Relaxed point defects in N6Mg8Zn (P-1)

Each is one defect in a periodic cell, named by the atoms that it adds and removes. Nearby atoms may have rearranged, and its site needn't be the most stable one. Unless it was free, the lattice is the bulk crystal's, which may come from another functional.

N in place of one Zn atom (Mg40N31Zn4, charge +1), loosely relaxed in r2SCAN:
75
Lattice="6.1533 7.4977 -0.1498 -5.8163 1.0104 -7.7354 -2.7808 8.4974 7.2678" pbc="T T T"
N -3.311 3.947 -6.561
N -0.434 7.363 -6.403
Mg -5.063 3.658 -5.479
Mg -0.805 9.097 -5.465
Mg -3.297 5.742 -5.403
Mg 1.504 7.764 -5.415
Mg -2.719 2.325 -5.214
Mg -0.516 5.692 -5.249
N -5.488 5.383 -4.395
N 1.195 9.526 -4.416
N -2.288 9.214 -3.999
N -1.99 5.771 -3.806
N -1.38 2.401 -3.633
Mg -0.263 9.564 -2.924
Mg -2.641 10.906 -2.903
Mg -0.696 12.921 -2.941
Mg -4.004 5.498 -2.813
Mg -2.142 7.525 -2.803
Mg -4.574 8.905 -2.842
Mg 2.547 9.608 -2.839
Mg 0.354 6.211 -2.744
Mg -1.673 4.154 -2.622
N -1.224 14.628 -1.94
N -0.752 11.205 -1.819
N -0.258 7.864 -1.735
N -4.447 10.727 -1.666
N 0.26 4.519 -1.597
N -3.898 7.341 -1.553
N -3.426 3.921 -1.45
N 3.17 8.005 -1.467
Mg 0.927 11.234 -0.55
Mg -5.732 7.171 -0.491
Mg -6.307 10.595 -0.487
Zn -2.288 15.055 -0.501
Mg 1.381 7.861 -0.415
Zn -1.229 8.575 -0.356
Zn -1.699 11.841 -0.39
Mg 1.913 4.459 -0.309
Mg 3.355 9.813 -0.294
Mg -4.317 12.558 -0.34
Zn -0.686 5.246 -0.213
Mg -3.864 9.187 -0.203
Mg -3.369 5.764 -0.111
Mg 3.762 6.469 0.02
N 0.162 1.479 0.224
N -0.889 2.084 0.759
N -5.667 9 0.837
N 0.956 13.078 0.801
N 1.524 9.698 0.915
N 1.893 6.301 1.024
N -2.67 12.562 0.979
N -2.182 9.204 1.073
N -1.726 5.77 1.204
Mg 1.647 11.518 2.081
Mg -0.794 12.892 2.062
Mg 1.068 14.925 2.051
Mg -2.22 7.496 2.225
Mg 2.084 8.114 2.249
Mg -0.296 9.515 2.162
Mg -2.68 10.856 2.164
Mg 0.169 6.127 2.271
Mg -1.672 4.141 2.415
N -0.956 14.649 3.066
N -0.115 7.845 3.33
N -0.674 11.199 3.255
N 2.971 11.561 3.666
N -3.613 7.534 3.786
Mg 0.373 14.681 4.642
Mg -2.152 11.296 4.723
Mg 0.789 11.297 4.729
Mg 2.719 13.288 4.708
Mg -1.603 7.813 4.804
Mg -4.054 9.258 4.819
N 0.994 13.12 5.953
N -2.439 9.713 6.197

N in place of one Zn atom (Mg40N31Zn4, charge +3), loosely relaxed in r2SCAN:
75
Lattice="6.1533 7.4977 -0.1498 -5.8163 1.0104 -7.7354 -2.7808 8.4974 7.2678" pbc="T T T"
N -3.387 3.886 -6.561
N -0.394 7.392 -6.425
Mg -3.243 5.768 -5.417
Mg 1.533 7.765 -5.424
Mg -5.022 3.718 -5.262
Mg -0.837 8.957 -5.312
Mg -2.673 2.316 -5.208
Mg -0.485 5.721 -5.229
N 1.144 9.498 -4.384
N -5.543 5.426 -4.336
N -2.326 9.181 -3.948
N -1.977 5.761 -3.8
N -1.285 2.418 -3.648
Mg -4.502 8.905 -2.859
Mg -0.279 9.537 -2.864
Mg -2.643 10.9 -2.907
Mg -4.002 5.543 -2.801
Mg 0.34 6.19 -2.752
Mg 2.497 9.587 -2.797
Mg -0.669 12.882 -2.847
Mg -2.135 7.497 -2.749
Mg -1.689 4.136 -2.601
N -1.219 14.601 -1.929
N -0.783 11.155 -1.794
N -0.235 7.818 -1.716
N -4.425 10.727 -1.656
N 0.243 4.5 -1.583
N -3.457 3.913 -1.458
N -3.888 7.338 -1.536
N 3.238 8.03 -1.457
Mg -5.72 7.176 -0.491
Mg -6.124 10.556 -0.472
Mg 0.883 11.269 -0.537
Zn -2.298 14.93 -0.469
Mg 1.404 7.82 -0.41
Zn -1.157 8.635 -0.363
Zn -1.78 11.746 -0.386
Mg 1.888 4.455 -0.298
Mg 3.197 9.853 -0.273
Mg -4.338 12.589 -0.339
Zn -0.669 5.355 -0.241
Mg -3.813 9.138 -0.214
N -0.233 1.679 -0.081
Mg -3.375 5.752 -0.106
Mg 3.787 6.453 0.017
N -0.876 2.09 0.818
N 0.953 13.078 0.784
N -5.625 8.997 0.861
N 1.496 9.685 0.91
N -2.684 12.619 0.949
N 1.912 6.282 1.013
N -2.146 9.258 1.041
N -1.722 5.808 1.189
Mg -0.793 12.922 1.996
Mg 1.082 14.869 2.049
Mg -2.237 7.538 2.125
Mg -2.658 10.884 2.101
Mg 1.561 11.509 2.106
Mg 0.192 6.129 2.25
Mg -0.288 9.516 2.156
Mg 2.06 8.114 2.267
Mg -1.759 4.327 2.539
N -0.969 14.646 3.062
N -0.599 11.238 3.191
N -0.026 7.853 3.295
N -3.551 7.488 3.742
N 2.879 11.548 3.696
Mg -1.527 7.599 4.636
Mg -2.09 11.443 4.552
Mg -4.07 9.203 4.653
Mg 0.836 11.292 4.714
Mg 2.699 13.273 4.739
Mg 0.327 14.648 4.66
N 0.979 13.124 5.978
N -2.369 9.773 6.282

N in place of one Zn atom (Mg40N31Zn4, charge -1, atomic moments summing to 1.3 μB), loosely relaxed in r2SCAN:
75
Lattice="6.1533 7.4977 -0.1498 -5.8163 1.0104 -7.7354 -2.7808 8.4974 7.2678" pbc="T T T"
N -3.403 3.935 -6.575
N -0.435 7.491 -6.337
Mg -0.938 9.333 -5.555
Mg -5.214 3.789 -5.428
Mg -3.326 5.754 -5.348
Mg -0.47 5.774 -5.254
Mg 1.416 7.839 -5.283
Mg -2.868 2.386 -5.167
N -5.332 5.517 -4.286
N 1.286 9.637 -4.344
N -2.35 9.239 -3.953
N -1.935 5.759 -3.779
N -1.394 2.373 -3.647
Mg -4.445 8.942 -2.862
Mg -0.23 9.581 -2.901
Mg -2.607 10.96 -2.88
Mg -0.578 13.007 -2.92
Mg -3.911 5.53 -2.76
Mg -2.09 7.548 -2.834
Mg 2.632 9.622 -2.742
Mg -1.628 4.118 -2.604
Mg 0.275 6.118 -2.628
N -7.362 7.178 -1.772
N -0.247 7.87 -1.752
N -0.724 11.275 -1.839
N -4.379 10.757 -1.61
N 0.199 4.396 -1.534
N -3.832 7.369 -1.509
N -3.358 3.933 -1.38
N 3.219 8.028 -1.431
Mg -5.704 7.165 -0.488
Mg -6.243 10.637 -0.526
Mg 0.937 11.229 -0.546
Zn -2.121 15.584 -0.537
Mg 1.374 7.866 -0.418
Zn -1.711 11.927 -0.428
Mg 1.849 4.505 -0.288
Zn -1.318 8.269 -0.3
Mg -4.349 12.618 -0.306
Mg -3.876 9.196 -0.191
Mg -3.302 5.742 -0.092
Mg 3.342 9.787 -0.087
Zn -0.874 4.239 0.071
Mg 3.779 6.461 0.053
N -5.74 9.008 0.839
N 0.942 13.108 0.783
N 1.422 9.675 0.886
N 1.928 6.301 1.02
N -2.698 12.573 0.987
N -2.224 9.14 1.079
N -1.685 5.77 1.174
N -1.243 2.632 1.319
Mg -0.834 12.923 2.016
Mg -0.346 9.477 2.101
Mg -2.77 10.828 2.085
Mg 1.472 11.494 2.128
Mg 0.996 14.934 2.052
Mg 0.144 6.107 2.169
Mg -2.347 7.405 2.164
Mg 2.005 8.101 2.265
Mg -1.889 4.161 2.471
N -0.536 11.243 3.138
N -1.038 14.645 3.108
N 0.042 7.845 3.269
N 2.801 11.596 3.738
N -3.681 7.481 3.752
Mg -1.454 7.714 4.629
Mg -2.001 11.37 4.571
Mg 0.85 11.313 4.74
Mg 0.357 14.707 4.659
Mg -3.961 9.219 4.804
Mg 2.708 13.316 4.811
N -1.824 9.554 5.534
N 0.943 13.147 5.988
N -2.496 9.154 6.568

N in place of one Zn atom (Mg40N31Zn4, charge -3), loosely relaxed in r2SCAN:
75
Lattice="6.1533 7.4977 -0.1498 -5.8163 1.0104 -7.7354 -2.7808 8.4974 7.2678" pbc="T T T"
N -3.41 3.948 -6.569
N -0.468 7.476 -6.321
Mg -0.926 9.335 -5.567
Mg -5.225 3.791 -5.445
Mg -3.326 5.749 -5.364
Mg -0.473 5.762 -5.278
Mg 1.396 7.831 -5.34
Mg -2.885 2.363 -5.215
N 1.267 9.625 -4.36
N -5.327 5.517 -4.289
N -2.339 9.237 -3.96
N -1.944 5.747 -3.789
N -1.473 2.339 -3.648
Mg -0.22 9.56 -2.894
Mg -2.575 10.967 -2.894
Mg -0.552 13.013 -2.898
Mg -3.899 5.524 -2.765
Mg -2.091 7.543 -2.846
Mg -4.432 8.992 -2.835
Mg -3.457 2.078 -2.64
Mg -1.617 4.095 -2.621
Mg 0.288 6.124 -2.641
N -1.209 14.639 -1.91
N -0.705 11.265 -1.842
N -0.282 7.849 -1.737
N -4.267 10.781 -1.577
N 0.18 4.418 -1.536
N -3.821 7.374 -1.501
N -3.35 3.94 -1.376
N 3.165 8.019 -1.431
Zn -2.137 15.887 -0.662
Mg -6.407 10.646 -0.604
Mg -5.743 7.187 -0.483
Mg 0.939 11.22 -0.547
Mg 1.353 7.869 -0.421
Zn -1.752 11.87 -0.432
Mg 1.844 4.501 -0.293
Mg -4.359 12.588 -0.305
Zn -1.383 8.094 -0.247
Mg -3.875 9.235 -0.166
Mg -3.319 5.75 -0.084
Mg 3.353 9.755 -0.103
Mg 3.79 6.461 0.033
Zn -0.893 4.203 0.07
N -5.725 9.006 0.833
N 0.945 13.109 0.771
N 1.424 9.671 0.883
N 1.922 6.294 1.009
N -2.714 12.525 1.012
N -2.22 9.114 1.111
N -1.677 5.823 1.161
N -1.29 2.675 1.362
Mg -0.842 12.924 1.992
Mg 0.983 14.948 2.048
Mg -0.346 9.469 2.119
Mg 1.451 11.495 2.143
Mg 0.157 6.115 2.165
Mg -2.383 7.411 2.239
Mg -2.773 10.791 2.153
Mg 2.007 8.089 2.266
Mg -1.903 4.212 2.479
N -0.504 11.27 3.107
N -1.046 14.651 3.088
N 0.096 7.831 3.266
N 2.802 11.601 3.736
N -3.763 7.457 3.76
Mg -1.923 11.357 4.634
Mg 0.402 14.736 4.633
Mg -1.38 7.749 4.704
Mg 0.843 11.272 4.762
Mg -3.815 9.227 4.947
Mg 2.713 13.317 4.85
N -1.624 9.576 5.387
N 0.918 13.134 5.987
N -2.567 9.207 6.579

N in place of one Zn atom (Mg40N31Zn4, charge +2, atomic moments summing to 0.7 μB), loosely relaxed in r2SCAN:
75
Lattice="6.1533 7.4977 -0.1498 -5.8163 1.0104 -7.7354 -2.7808 8.4974 7.2678" pbc="T T T"
N -3.361 3.912 -6.561
N -0.418 7.377 -6.406
Mg -5.063 3.707 -5.379
Mg -3.271 5.756 -5.416
Mg 1.516 7.756 -5.41
Mg -0.823 9.048 -5.411
Mg -2.722 2.313 -5.204
Mg -0.497 5.709 -5.235
N -5.535 5.412 -4.361
N 1.182 9.523 -4.415
N -2.3 9.203 -3.984
N -1.991 5.766 -3.807
N -1.346 2.41 -3.633
Mg -0.267 9.553 -2.907
Mg -2.639 10.902 -2.903
Mg -0.672 12.907 -2.864
Mg -3.998 5.515 -2.807
Mg -2.139 7.516 -2.786
Mg -4.547 8.905 -2.842
Mg 2.533 9.61 -2.829
Mg 0.346 6.195 -2.739
Mg -1.679 4.152 -2.61
N -1.225 14.626 -1.933
N -0.766 11.176 -1.799
N -0.245 7.846 -1.735
N -4.436 10.729 -1.66
N 0.25 4.5 -1.587
N -3.896 7.337 -1.546
N 3.207 8.025 -1.466
N -3.433 3.914 -1.446
Mg -5.731 7.176 -0.488
Mg -6.213 10.582 -0.497
Mg 0.912 11.249 -0.544
Zn -2.292 15.012 -0.483
Mg 1.394 7.846 -0.418
Zn -1.204 8.59 -0.368
Zn -1.734 11.779 -0.373
Mg 1.901 4.455 -0.304
Mg 3.296 9.828 -0.276
Mg -4.331 12.571 -0.334
Zn -0.681 5.272 -0.216
Mg -3.844 9.167 -0.208
Mg -3.37 5.757 -0.108
Mg 3.774 6.466 0.017
N 0.06 1.525 0.086
N -0.868 2.035 0.749
N -5.658 9.001 0.84
N 0.955 13.082 0.795
N 1.514 9.691 0.906
N 1.903 6.293 1.017
N -2.684 12.582 0.971
N -2.165 9.229 1.051
N -1.723 5.795 1.198
Mg -0.797 12.906 2.031
Mg 1.072 14.902 2.049
Mg -2.681 10.865 2.136
Mg 1.597 11.509 2.089
Mg -2.225 7.522 2.18
Mg -0.296 9.512 2.154
Mg 0.186 6.136 2.258
Mg 2.073 8.12 2.255
Mg -1.741 4.281 2.516
N -0.965 14.643 3.072
N -0.634 11.217 3.221
N -0.074 7.85 3.316
N 2.9 11.559 3.694
N -3.587 7.512 3.766
Mg -2.113 11.354 4.643
Mg -1.571 7.727 4.73
Mg -4.056 9.231 4.743
Mg 0.822 11.301 4.719
Mg 2.707 13.286 4.733
Mg 0.356 14.667 4.651
N 0.985 13.127 5.972
N -2.399 9.713 6.174

N in place of one Zn atom (Mg40N31Zn4, charge -2, atomic moments summing to 0.7 μB), loosely relaxed in r2SCAN:
75
Lattice="6.1533 7.4977 -0.1498 -5.8163 1.0104 -7.7354 -2.7808 8.4974 7.2678" pbc="T T T"
N -3.409 3.946 -6.577
N -0.454 7.48 -6.326
Mg -0.919 9.338 -5.554
Mg -5.212 3.795 -5.438
Mg -3.326 5.757 -5.368
Mg -0.468 5.762 -5.267
Mg 1.408 7.836 -5.312
Mg -2.88 2.373 -5.202
N 1.267 9.632 -4.35
N -5.355 5.526 -4.294
N -2.344 9.234 -3.961
N -1.947 5.749 -3.797
N -1.455 2.35 -3.646
Mg -0.227 9.565 -2.884
Mg -2.584 10.961 -2.893
Mg -0.581 13.019 -2.902
Mg -3.914 5.523 -2.774
Mg -2.085 7.539 -2.848
Mg -4.427 8.961 -2.846
Mg -3.473 2.103 -2.625
Mg -1.625 4.107 -2.622
Mg 0.288 6.128 -2.638
N -7.352 7.19 -1.779
N -0.716 11.275 -1.837
N -0.275 7.851 -1.735
N -4.317 10.767 -1.596
N 0.191 4.415 -1.546
N -3.82 7.366 -1.505
N -3.358 3.944 -1.378
N 3.198 8.038 -1.422
Mg -6.342 10.648 -0.577
Zn -2.133 15.717 -0.594
Mg -5.721 7.182 -0.482
Mg 0.933 11.228 -0.546
Mg 1.359 7.883 -0.422
Zn -1.748 11.846 -0.414
Mg 1.847 4.508 -0.296
Mg -4.354 12.602 -0.306
Zn -1.394 8.046 -0.244
Mg -3.87 9.222 -0.179
Mg -3.319 5.74 -0.093
Mg 3.332 9.785 -0.096
Mg 3.78 6.474 0.044
Zn -0.881 4.229 0.058
N -5.723 9.007 0.839
N 0.95 13.108 0.78
N 1.425 9.683 0.89
N 1.919 6.307 1.015
N -2.711 12.532 1.009
N -1.669 5.824 1.143
N -2.219 9.118 1.093
N -1.25 2.652 1.313
Mg -0.836 12.915 2.002
Mg -0.352 9.477 2.093
Mg -2.786 10.787 2.13
Mg 1.469 11.495 2.144
Mg 0.98 14.946 2.052
Mg 0.151 6.134 2.174
Mg -2.394 7.406 2.207
Mg 2.007 8.106 2.266
Mg -1.866 4.191 2.463
N -0.508 11.255 3.132
N -1.038 14.645 3.097
N 0.072 7.859 3.281
N 2.834 11.604 3.731
N -3.734 7.472 3.763
Mg -1.952 11.368 4.603
Mg 0.393 14.736 4.643
Mg -1.425 7.773 4.662
Mg 0.862 11.294 4.755
Mg 2.713 13.321 4.828
Mg -3.861 9.225 4.907
N -1.763 9.604 5.481
N 0.932 13.146 5.987
N -2.489 9.097 6.586

Mg in place of one N atom (Mg41N29Zn5, charge +1, atomic moments summing to 0.8 μB), loosely relaxed in r2SCAN:
75
Lattice="6.1533 7.4977 -0.1498 -5.8163 1.0104 -7.7354 -2.7808 8.4974 7.2678" pbc="T T T"
N -3.67 3.816 -6.704
N -0.322 7.437 -6.521
Mg -0.935 9.184 -5.463
Mg -3.362 5.674 -5.364
Mg 1.444 7.744 -5.325
Mg -2.907 2.26 -5.232
Mg -5.238 3.691 -5.203
Mg -0.528 5.852 -5.158
N -5.406 5.477 -4.264
N 1.27 9.493 -4.293
N -2.37 9.13 -3.941
N -1.987 5.693 -3.77
N -1.441 2.317 -3.625
Mg -4.371 8.887 -2.895
Mg -2.542 10.893 -2.899
Mg -0.713 12.955 -2.886
Mg -2.097 7.457 -2.79
Mg -0.205 9.469 -2.792
Mg -3.969 5.481 -2.739
Mg 2.667 9.582 -2.748
Mg -1.649 4.045 -2.616
Mg 0.339 6.016 -2.635
N -1.339 14.754 -1.898
N -0.759 11.192 -1.803
N -0.256 7.697 -1.699
N -4.337 10.7 -1.667
N 0.271 4.247 -1.502
N -3.853 7.328 -1.5
N -3.364 3.918 -1.367
N 3.237 7.99 -1.426
Mg -6.145 10.538 -0.683
Zn -8.158 9.031 -0.568
Mg -5.781 7.15 -0.529
Mg 0.897 11.235 -0.529
Mg -2.702 14.171 -0.522
Mg 1.388 7.875 -0.415
Mg 1.997 4.499 -0.309
Zn -0.727 5.045 -0.15
Zn -1.349 8.008 -0.221
Mg -3.859 9.154 -0.204
Zn -1.812 11.464 -0.198
Zn 0.145 2.428 -0.065
Mg -3.382 5.731 -0.075
Mg 3.339 9.833 -0.081
Mg -4.456 12.318 -0.148
Mg 3.755 6.506 0.036
N -5.827 8.94 0.746
N 0.971 13.081 0.796
N 1.455 9.662 0.895
N 1.912 6.25 1.012
N -2.181 9.107 1.054
N -1.69 5.856 1.189
N -1.186 2.432 1.34
Mg 1.007 14.874 1.938
Mg -0.745 12.805 2.01
Mg -0.328 9.512 2.081
Mg -2.951 10.677 2.065
Mg 1.573 11.45 2.139
Mg 2.015 8.114 2.25
Mg 0.172 6.125 2.283
Mg -2.324 7.463 2.26
Mg -1.739 4.105 2.383
N -1.134 14.538 3.051
N -0.408 11.219 3.234
N 0.024 7.869 3.29
N -3.819 7.507 3.662
N 2.971 11.571 3.703
Mg -1.935 11.156 4.575
Mg 2.757 13.373 4.578
Mg 0.399 14.723 4.577
Mg -1.364 7.868 4.742
Mg -3.932 9.193 4.835
Mg 0.997 11.321 4.78
N -2.064 9.479 5.878
N 1.151 13.125 6.06

Mg in place of one N atom (Mg41N29Zn5, charge +3), loosely relaxed in r2SCAN:
75
Lattice="6.1533 7.4977 -0.1498 -5.8163 1.0104 -7.7354 -2.7808 8.4974 7.2678" pbc="T T T"
N -3.57 3.857 -6.624
N -0.349 7.494 -6.483
Mg 1.517 7.777 -5.444
Mg -1.204 9.071 -5.386
Mg -3.423 5.64 -5.292
Mg -0.533 5.825 -5.195
Mg -5.196 3.548 -5.133
N -5.372 5.351 -4.228
N -1.953 5.738 -3.766
N -2.458 9.068 -3.84
N -1.357 2.439 -3.651
Mg -2.619 10.841 -2.881
Mg -0.687 12.837 -2.903
Mg -4.462 8.851 -2.796
Mg -0.239 9.384 -2.791
Mg -3.977 5.481 -2.671
Mg 0.419 6.103 -2.7
Mg -2.152 7.424 -2.647
Mg -3.335 2.15 -2.527
Mg -1.601 4.155 -2.527
N -1.238 14.555 -1.918
N -0.748 11.048 -1.759
N -4.344 10.737 -1.586
N -0.26 7.665 -1.54
N 0.261 4.424 -1.425
N -3.872 7.307 -1.441
N -3.35 3.904 -1.334
N 3.368 8.029 -1.345
Mg -6.204 10.5 -0.627
Mg -5.745 7.124 -0.5
Mg 0.945 11.24 -0.511
Mg 1.481 7.891 -0.355
Zn -1.785 11.695 -0.372
Zn -2.43 14.501 -0.432
Mg 1.995 4.615 -0.307
Zn -1.06 8.848 -0.284
Mg -4.404 12.513 -0.337
Zn -0.533 5.867 -0.247
Mg -3.806 9.119 -0.159
Mg 0.178 2.881 -0.055
Mg -3.32 5.744 0.008
Mg 3.747 6.403 0.047
Zn 5.766 7.967 -0.003
Mg 3.333 9.839 -0.028
N 0.942 13.081 0.802
N -5.674 9.025 0.851
N 1.41 9.65 0.932
N -2.69 12.744 0.9
N 1.895 6.269 1.059
N -2.17 9.306 1.132
N 5.05 9.71 1.189
N -1.669 5.781 1.281
Mg -5.393 10.816 1.975
Mg -0.765 12.989 2.027
Mg 1.534 11.525 2.142
Mg -5.048 7.434 2.165
Mg -2.652 10.988 2.156
Mg -1.738 4.002 2.347
Mg -2.201 7.521 2.256
Mg 1.876 8.071 2.343
Mg -0.332 9.545 2.254
Mg 0.102 6.055 2.425
N -0.977 14.717 3.095
N -0.54 11.321 3.207
N -0.061 7.856 3.387
N -3.676 7.494 3.742
N 2.939 11.491 3.692
Mg 0.515 14.752 4.613
Mg -3.849 9.256 4.733
Mg -1.948 11.286 4.66
Mg 0.929 11.295 4.738
Mg 2.795 13.279 4.653
Mg -1.529 7.82 4.894
N -2.114 9.628 5.944
N 1.071 13.15 6.037

Mg in place of one N atom (Mg41N29Zn5, charge +5), relaxed in r2SCAN:
75
Lattice="6.1533 7.4977 -0.1498 -5.8163 1.0104 -7.7354 -2.7808 8.4974 7.2678" pbc="T T T"
N -0.55 7.594 -6.411
Mg 1.559 7.972 -5.379
Mg -0.903 9.348 -5.374
Mg -0.152 5.881 -5.348
Mg -2.511 7.083 -5.281
Mg -5.38 3.865 -5.014
Mg -1.87 3.922 -5.03
N 1.013 9.598 -4.314
N -5.733 5.586 -4.182
N -2.538 8.938 -4.094
N -1.834 5.671 -3.933
N -1.429 2.42 -3.714
Mg -4.464 8.73 -3.056
Mg -2.655 10.806 -3.027
Mg -4.089 5.509 -2.917
Mg -3.525 2.215 -2.83
Mg -0.917 12.911 -2.782
Mg 0.3 6.081 -2.722
Mg -2.106 7.419 -2.668
Mg -0.231 9.465 -2.684
Mg -1.621 4.129 -2.44
N -1.383 14.731 -1.977
N -0.959 11.132 -1.794
N -0.331 7.716 -1.676
N -4.31 10.732 -1.653
N -3.91 7.253 -1.617
N -3.453 3.959 -1.496
N 0.217 4.406 -1.486
N 3.206 8.153 -1.524
Mg -3.847 12.773 -0.757
Mg -6.08 10.301 -0.678
Mg -5.817 7.064 -0.61
Mg 0.761 11.274 -0.631
Zn -2.269 15.522 -0.575
Mg 1.333 7.986 -0.502
Mg 1.865 4.892 -0.409
Mg -3.826 8.951 -0.396
Mg -3.442 5.68 -0.189
Mg 3.77 6.668 -0.152
Mg 3.197 9.933 -0.208
Zn -2.059 10.892 -0.247
Zn -1.364 7.613 -0.076
Zn -0.169 1.77 0.045
Zn -0.846 4.523 0.085
N 0.85 12.973 0.649
N -5.661 8.806 0.737
N 1.36 9.746 0.794
N 1.955 6.459 0.961
N -2.92 12.477 1.033
N -1.722 5.939 1.083
N -2.334 9.24 1.055
N -1.204 2.67 1.283
Mg -0.89 12.804 1.82
Mg 0.875 14.549 1.896
Mg -0.38 9.509 1.989
Mg 1.482 11.469 2.024
Mg 1.895 8.309 2.131
Mg 0.243 6.112 2.223
Mg -4.409 9.363 2.249
Mg -2.242 7.488 2.32
Mg -2.494 10.932 2.34
Mg -1.835 4.317 2.499
N -1.084 14.621 2.915
N -0.605 11.229 3.133
N -0.127 7.887 3.207
N -3.924 7.682 3.536
N 2.789 11.591 3.685
Mg 0.307 14.893 4.466
Mg 0.879 11.292 4.609
Mg 2.623 13.459 4.582
Mg -1.398 7.92 4.809
Mg -1.809 11.306 4.839
Mg -3.91 9.312 4.906
N -2 9.538 5.92
N 0.914 13.233 5.89

Mg in place of one N atom (Mg41N29Zn5, charge -1), loosely relaxed in r2SCAN:
75
Lattice="6.1533 7.4977 -0.1498 -5.8163 1.0104 -7.7354 -2.7808 8.4974 7.2678" pbc="T T T"
N -3.739 3.766 -6.748
N -0.331 7.332 -6.565
Mg -0.955 9.078 -5.502
Mg 1.414 7.638 -5.387
Mg -2.99 2.185 -5.25
Mg -0.579 5.511 -5.273
Mg -3.338 5.61 -5.34
Mg -5.275 3.618 -5.248
N 1.227 9.404 -4.352
N -5.388 5.385 -4.233
N -2.347 9.052 -3.906
N -1.924 5.695 -3.707
N -1.645 2.286 -3.646
Mg -0.215 9.323 -2.928
Mg -0.766 12.847 -2.875
Mg 0.284 6.021 -2.788
Mg -4.478 8.819 -2.846
Mg 2.625 9.578 -2.762
Mg -2.548 10.776 -2.791
Mg -3.979 5.438 -2.701
Mg -2.16 7.409 -2.648
Mg -1.644 4.006 -2.547
N -7.479 7.301 -1.832
N -0.737 10.9 -1.703
N -0.32 7.629 -1.558
N -4.357 10.623 -1.609
N 0.223 4.312 -1.472
N -3.93 7.262 -1.491
N -3.411 3.879 -1.354
N 3.218 7.971 -1.401
Mg -6.197 10.5 -0.711
Mg -2.782 14.183 -0.676
Zn -8.252 9.067 -0.639
Mg -5.833 7.098 -0.513
Zn -1.052 9.173 -0.459
Mg 0.926 11.235 -0.459
Mg 1.393 7.85 -0.375
Mg 1.949 4.487 -0.302
Zn -0.539 5.814 -0.325
Mg -3.861 9.067 -0.176
Zn -1.702 11.959 -0.179
Zn 0.058 2.576 -0.123
Mg 3.333 9.8 -0.097
Mg -4.477 12.318 -0.11
Mg -3.314 5.693 -0.041
Mg 3.729 6.452 0.039
N -5.815 8.907 0.753
N 1.42 9.62 0.908
N 1.065 13.039 0.873
N 1.876 6.225 1.028
N -2.205 9.25 1.08
N -1.65 5.774 1.22
N 4.929 9.828 1.187
Mg 1.042 14.863 1.98
Mg -2.276 7.49 2.069
Mg -3.036 10.848 2.095
Mg -0.675 12.739 2.124
Mg -0.351 9.564 2.185
Mg 1.631 11.396 2.224
Mg -1.708 4.052 2.32
Mg 0.142 6.06 2.346
Mg 1.972 8.08 2.306
N -1.016 14.536 3.063
N 0.025 7.856 3.281
N -0.183 11.209 3.374
N -3.686 7.54 3.625
N 3.093 11.487 3.769
Mg 2.816 13.362 4.476
Mg -1.488 7.899 4.627
Mg -1.78 11.258 4.608
Mg 0.394 14.712 4.608
Mg -3.957 9.224 4.794
Mg 1.134 11.315 4.888
N -2.106 9.524 5.83
N 1.093 13.177 5.987

Mg in place of one N atom (Mg41N29Zn5, charge -3), loosely relaxed in r2SCAN:
75
Lattice="6.1533 7.4977 -0.1498 -5.8163 1.0104 -7.7354 -2.7808 8.4974 7.2678" pbc="T T T"
N -3.798 3.789 -6.778
N -0.326 7.342 -6.523
Mg -0.948 9.084 -5.523
Mg -3.48 5.584 -5.385
Mg 1.446 7.599 -5.357
Mg -2.955 2.188 -5.281
Mg -5.306 3.604 -5.257
Mg -0.812 5.46 -5.193
N 1.24 9.412 -4.369
N -5.487 5.382 -4.265
N -2.328 9.035 -3.93
N -2.225 5.664 -3.751
N -1.633 2.291 -3.637
Mg -0.214 9.29 -2.961
Mg 0.553 5.985 -2.816
Mg -4.515 8.785 -2.838
Mg 2.645 9.561 -2.774
Mg -2.578 10.747 -2.818
Mg -0.777 12.801 -2.842
Mg -4.041 5.437 -2.72
Mg -2.167 7.369 -2.69
Mg -1.661 4.054 -2.591
N -7.457 7.26 -1.764
N -4.432 10.584 -1.726
N -0.725 10.861 -1.739
N -0.283 7.581 -1.624
N 0.222 4.322 -1.494
N -3.923 7.277 -1.477
N -3.427 3.875 -1.352
N 3.275 7.984 -1.347
Mg -6.214 10.486 -0.724
Zn -8.272 9.059 -0.642
Mg -5.797 7.107 -0.457
Zn -1.027 9.117 -0.477
Mg 0.904 11.243 -0.468
Mg -2.676 14.135 -0.485
Zn -0.541 5.836 -0.371
Mg 1.418 7.84 -0.389
Mg 1.949 4.477 -0.339
Mg -3.86 9.169 -0.163
Zn -1.829 11.79 -0.186
Zn 0.058 2.577 -0.132
Mg -3.317 5.704 -0.058
Mg 3.331 9.815 -0.093
Mg -4.483 12.282 -0.146
Mg 3.744 6.418 0.111
N -5.808 8.91 0.748
N 1.41 9.619 0.902
N 1.074 13.069 0.871
N 1.842 6.219 1.005
N -2.163 9.277 1.08
N -1.657 5.782 1.19
N 4.915 9.847 1.187
Mg -3.075 10.962 2.021
Mg -2.228 7.511 2.075
Mg -5.048 7.401 2.208
Mg -0.348 9.58 2.188
Mg 1.593 11.469 2.21
Mg -0.749 12.882 2.158
Mg -1.708 4.069 2.34
Mg 0.109 6.072 2.312
Mg 1.97 8.078 2.303
N -0.661 14.688 3.181
N 0.01 7.844 3.268
N -0.212 11.252 3.323
N -3.552 7.53 3.7
N 3.068 11.485 3.771
Mg -1.834 11.281 4.54
Mg -1.511 7.865 4.635
Mg 2.85 13.325 4.579
Mg 0.588 14.742 4.707
Mg -3.903 9.265 4.804
Mg 1.096 11.296 4.842
N -2.092 9.534 5.817
N 1.135 13.141 6.044
